Relaxed crystal structures

LiMnS2 (I41/amd), relaxed in r2SCAN:
{"group": "I4_1/amd", "origin": 2, "cell": {"a": 6.995, "c": 10.64}, "sites": [["Mn", "8d", 0, 0, 0.5], ["Li", "8c", 0, 0, 0], ["S", "16h", 0, 0.4777, 0.2459]]}

Na2MnS3 (C2/m), relaxed in r2SCAN:
{"group": "C2/m", "cell": {"a": 6.344, "b": 11.014, "c": 6.825, "beta": 108.73}, "sites": [["Mn", "4g", 0, 0.1678, 0], ["Na", "2b", 0, 0.5, 0], ["Na", "2c", 0, 0, 0.5], ["Na", "4h", 0, 0.6539, 0.5], ["S", "4i", 0.1922, 0, 0.2036], ["S", "8j", 0.2594, 0.3101, 0.2032]]}

Li2MnS3 (C2/m), relaxed in r2SCAN:
{"group": "C2/m", "cell": {"a": 6.092, "b": 10.539, "c": 6.271, "beta": 109.06}, "sites": [["Mn", "4g", 0, 0.1671, 0], ["Li", "2b", 0, 0.5, 0], ["Li", "2c", 0, 0, 0.5], ["Li", "4h", 0, 0.6624, 0.5], ["S", "4i", 0.2128, 0, 0.227], ["S", "8j", 0.2564, 0.3181, 0.223]]}

Mn3Cr2S8 (Imm2), relaxed in r2SCAN:
{"group": "Imm2", "cell": {"a": 7.07, "b": 6.994, "c": 9.926}, "sites": [["Mn", "2a", 0, 0, 0], ["Cr", "4c", 0.2424, 0, 0.6193], ["Mn", "4d", 0, 0.2441, 0.3768], ["S", "4c", 0.7275, 0, 0.8627], ["S", "4d", 0, 0.7279, 0.1347], ["S", "4c", 0.7763, 0, 0.3801], ["S", "4d", 0, 0.7657, 0.6097]]}

Na3MnS4 (P-421c), relaxed in r2SCAN:
{"group": "P-42_1c", "cell": {"a": 6.92, "c": 7.149}, "sites": [["Mn", "2b", 0, 0, 0.5], ["Na", "4d", 0, 0.5, 0.4171], ["Na", "2a", 0, 0, 0], ["S", "8e", 0.2993, 0.3487, 0.168]]}
